Relaxed structures from a DFT study of SiCl adsorbed on Ni/Si-terminated NiSi(111)

They can include metastable forms and reference structures, such as a clean host or a free molecule. Learned potentials proposed many of the starting structures, and made any amorphous part.

A slab (ClNi42Si49), relaxed in rev-vdW-DF2 with the first 51 atoms held:
92
Lattice="12.2077 0 0 -3.6401 9.4845 0 0 0 25" pbc="T T F"
Si 10.925 0.632 6
Si 5.643 3.794 6
Si 0.36 6.955 6
Ni 10.224 2.833 6.214
Ni 4.942 5.995 6.214
Ni -0.341 9.156 6.214
Si 5.426 0.475 6.349
Si 0.144 3.637 6.349
Si 7.069 6.798 6.349
Si 1.746 1.488 6.425
Si 8.671 4.65 6.425
Si 3.389 7.811 6.425
Ni 3.874 2.291 6.56
Ni -1.409 5.453 6.56
Ni 5.516 8.614 6.56
Si 8.455 1.331 6.774
Si 3.172 4.492 6.774
Si -2.11 7.654 6.774
Ni 6.365 2.25 7.511
Ni 1.083 5.412 7.511
Ni 8.008 8.573 7.511
Ni -0.119 1.743 7.78
Ni 6.806 4.905 7.78
Ni 1.523 8.066 7.78
Si 9.998 2.662 8.517
Si 4.716 5.824 8.517
Si -0.567 8.985 8.517
Ni 2.372 1.702 8.731
Ni 9.297 4.863 8.731
Ni 4.015 8.025 8.731
Si 6.102 0.357 8.942
Si 4.499 2.505 8.866
Si 0.82 3.518 8.942
Si -0.783 5.667 8.866
Si 7.745 6.68 8.942
Si 6.142 8.828 8.866
Ni 8.229 1.16 9.077
Ni 2.947 4.321 9.077
Ni -2.336 7.483 9.077
Si 0.603 0.2 9.291
Si 7.528 3.361 9.291
Si 2.246 6.522 9.291
Ni 10.721 1.119 10.028
Ni 5.438 4.28 10.028
Ni 0.156 7.441 10.028
Ni 4.236 0.612 10.296
Ni -1.046 3.773 10.296
Ni 5.879 6.934 10.296
Si 2.147 1.531 11.033
Si 9.072 4.692 11.033
Si 3.789 7.854 11.033
Ni 6.721 0.563 11.248
Ni 1.456 3.716 11.195
Ni 8.365 6.887 11.229
Si 8.858 1.343 11.417
Si 3.581 4.512 11.422
Si -1.717 7.65 11.403
Si 5.154 2.366 11.496
Si -0.11 5.531 11.474
Si 6.825 8.694 11.48
Ni 0.394 0.031 11.622
Ni 7.294 3.168 11.58
Ni 2.02 6.33 11.572
Si -0.321 2.235 11.798
Si 6.61 5.388 11.786
Si 1.347 8.548 11.784
Ni 9.771 3.134 12.526
Ni 4.496 6.306 12.528
Ni -0.762 9.421 12.475
Ni -1.986 5.756 12.843
Ni 3.278 2.613 12.899
Ni 4.952 8.931 12.858
Si 1.224 3.583 13.502
Si 8.197 6.565 13.621
Si 6.555 0.255 13.651
Ni 5.724 2.478 13.712
Ni 0.424 5.698 13.736
Ni 7.354 8.815 13.728
Si 7.872 3.147 13.931
Si 2.588 6.336 13.941
Si 9.541 1.235 14.039
Ni -0.444 1.832 13.994
Si 4.266 4.433 14.04
Ni 6.465 4.991 13.975
Si -1.04 7.54 14.013
Ni 1.152 8.175 13.971
Si -2.706 9.287 14.044
Si 5.837 7.193 14.234
Si 4.16 0.876 14.298
Si -1.134 4.053 14.271
Si 1.999 1.749 14.891
Cl 1.947 2.618 16.799

A slab (ClNi42Si49), relaxed in rev-vdW-DF2 with the first 51 atoms held:
92
Lattice="12.2077 0 0 -3.6401 9.4845 0 0 0 25" pbc="T T F"
Si 10.925 0.632 6
Si 5.643 3.794 6
Si 0.36 6.955 6
Ni 10.224 2.833 6.214
Ni 4.942 5.995 6.214
Ni -0.341 9.156 6.214
Si 5.426 0.475 6.349
Si 0.144 3.637 6.349
Si 7.069 6.798 6.349
Si 1.746 1.488 6.425
Si 8.671 4.65 6.425
Si 3.389 7.811 6.425
Ni 3.874 2.291 6.56
Ni -1.409 5.453 6.56
Ni 5.516 8.614 6.56
Si 8.455 1.331 6.774
Si 3.172 4.492 6.774
Si -2.11 7.654 6.774
Ni 6.365 2.25 7.511
Ni 1.083 5.412 7.511
Ni 8.008 8.573 7.511
Ni -0.119 1.743 7.78
Ni 6.806 4.905 7.78
Ni 1.523 8.066 7.78
Si 9.998 2.662 8.517
Si 4.716 5.824 8.517
Si -0.567 8.985 8.517
Ni 2.372 1.702 8.731
Ni 9.297 4.863 8.731
Ni 4.015 8.025 8.731
Si 6.102 0.357 8.942
Si 4.499 2.505 8.866
Si 0.82 3.518 8.942
Si -0.783 5.667 8.866
Si 7.745 6.68 8.942
Si 6.142 8.828 8.866
Ni 8.229 1.16 9.077
Ni 2.947 4.321 9.077
Ni -2.336 7.483 9.077
Si 0.603 0.2 9.291
Si 7.528 3.361 9.291
Si 2.246 6.522 9.291
Ni 10.721 1.119 10.028
Ni 5.438 4.28 10.028
Ni 0.156 7.441 10.028
Ni 4.236 0.612 10.296
Ni -1.046 3.773 10.296
Ni 5.879 6.934 10.296
Si 2.147 1.531 11.033
Si 9.072 4.692 11.033
Si 3.789 7.854 11.033
Ni 6.735 0.564 11.205
Ni 1.438 3.7 11.233
Ni 8.357 6.888 11.304
Si 8.869 1.335 11.421
Si 3.578 4.49 11.414
Si -0.079 5.533 11.435
Si -1.707 7.671 11.433
Si 5.167 2.358 11.502
Si 6.828 8.693 11.497
Ni 0.394 0.015 11.587
Ni 7.303 3.162 11.577
Ni 2.043 6.326 11.575
Si -0.352 2.222 11.798
Si 6.581 5.367 11.78
Si 1.359 8.558 11.784
Ni 4.491 6.295 12.525
Ni -0.767 9.461 12.549
Ni 9.734 3.137 12.559
Ni -1.954 5.726 12.767
Ni 3.273 2.605 12.866
Ni 4.96 8.925 12.876
Si 6.57 0.316 13.608
Si 1.252 3.461 13.628
Ni 5.681 2.519 13.741
Ni 0.476 5.683 13.674
Si 8.182 6.402 13.661
Si 1.054 0.565 13.833
Ni 7.481 8.835 13.752
Si 2.612 6.36 13.949
Si 9.457 1.234 14.04
Ni -0.619 1.99 14.005
Si 7.812 3.189 13.957
Si 4.184 4.403 14.04
Ni 6.382 5.004 13.984
Si -0.918 7.501 13.992
Ni 1.222 8.191 13.981
Si -1.115 4.166 14.246
Si 5.831 7.226 14.215
Si 4.189 0.88 14.308
Si -2.952 8.008 15.081
Cl 9.075 7.848 17.134

A slab (ClNi42Si49), relaxed in rev-vdW-DF2 with the first 51 atoms held:
92
Lattice="12.2077 0 0 -3.6401 9.4845 0 0 0 25" pbc="T T F"
Si 10.925 0.632 6
Si 5.643 3.794 6
Si 0.36 6.955 6
Ni 10.224 2.833 6.214
Ni 4.942 5.995 6.214
Ni -0.341 9.156 6.214
Si 5.426 0.475 6.349
Si 0.144 3.637 6.349
Si 7.069 6.798 6.349
Si 1.746 1.488 6.425
Si 8.671 4.65 6.425
Si 3.389 7.811 6.425
Ni 3.874 2.291 6.56
Ni -1.409 5.453 6.56
Ni 5.516 8.614 6.56
Si 8.455 1.331 6.774
Si 3.172 4.492 6.774
Si -2.11 7.654 6.774
Ni 6.365 2.25 7.511
Ni 1.083 5.412 7.511
Ni 8.008 8.573 7.511
Ni -0.119 1.743 7.78
Ni 6.806 4.905 7.78
Ni 1.523 8.066 7.78
Si 9.998 2.662 8.517
Si 4.716 5.824 8.517
Si -0.567 8.985 8.517
Ni 2.372 1.702 8.731
Ni 9.297 4.863 8.731
Ni 4.015 8.025 8.731
Si 6.102 0.357 8.942
Si 4.499 2.505 8.866
Si 0.82 3.518 8.942
Si -0.783 5.667 8.866
Si 7.745 6.68 8.942
Si 6.142 8.828 8.866
Ni 8.229 1.16 9.077
Ni 2.947 4.321 9.077
Ni -2.336 7.483 9.077
Si 0.603 0.2 9.291
Si 7.528 3.361 9.291
Si 2.246 6.522 9.291
Ni 10.721 1.119 10.028
Ni 5.438 4.28 10.028
Ni 0.156 7.441 10.028
Ni 4.236 0.612 10.296
Ni -1.046 3.773 10.296
Ni 5.879 6.934 10.296
Si 2.147 1.531 11.033
Si 9.072 4.692 11.033
Si 3.789 7.854 11.033
Ni 8.359 6.884 11.229
Ni 6.72 0.565 11.252
Ni 1.44 3.72 11.252
Si 8.864 1.342 11.418
Si 3.589 4.513 11.416
Si -0.112 5.528 11.436
Si -1.728 7.653 11.393
Si 5.179 2.381 11.469
Si 6.821 8.691 11.5
Ni 0.391 0.013 11.588
Ni 7.306 3.167 11.589
Ni 2.042 6.32 11.557
Si -0.341 2.226 11.79
Si 6.617 5.391 11.797
Si 1.349 8.544 11.787
Ni 4.509 6.313 12.542
Ni -0.795 9.415 12.498
Ni 9.754 3.137 12.559
Ni 3.293 2.617 12.823
Ni -1.988 5.743 12.859
Ni 4.948 8.937 12.872
Si 1.273 3.363 13.639
Ni 0.518 5.611 13.626
Si 8.233 6.628 13.644
Si 6.561 0.31 13.664
Ni 5.707 2.518 13.731
Ni 7.442 8.863 13.729
Si 2.622 6.339 13.933
Si -0.949 7.415 13.92
Si 0.991 0.28 13.989
Si 9.478 1.233 14.047
Ni -0.564 1.906 13.986
Si 7.844 3.206 13.952
Si 4.238 4.404 14.015
Ni 6.441 5.035 13.989
Ni 1.194 8.165 13.99
Si 4.145 0.941 14.207
Si -1.073 4.096 14.241
Si 5.889 7.249 14.228
Si -0.923 9.121 15.551
Cl -1.058 8.856 17.61
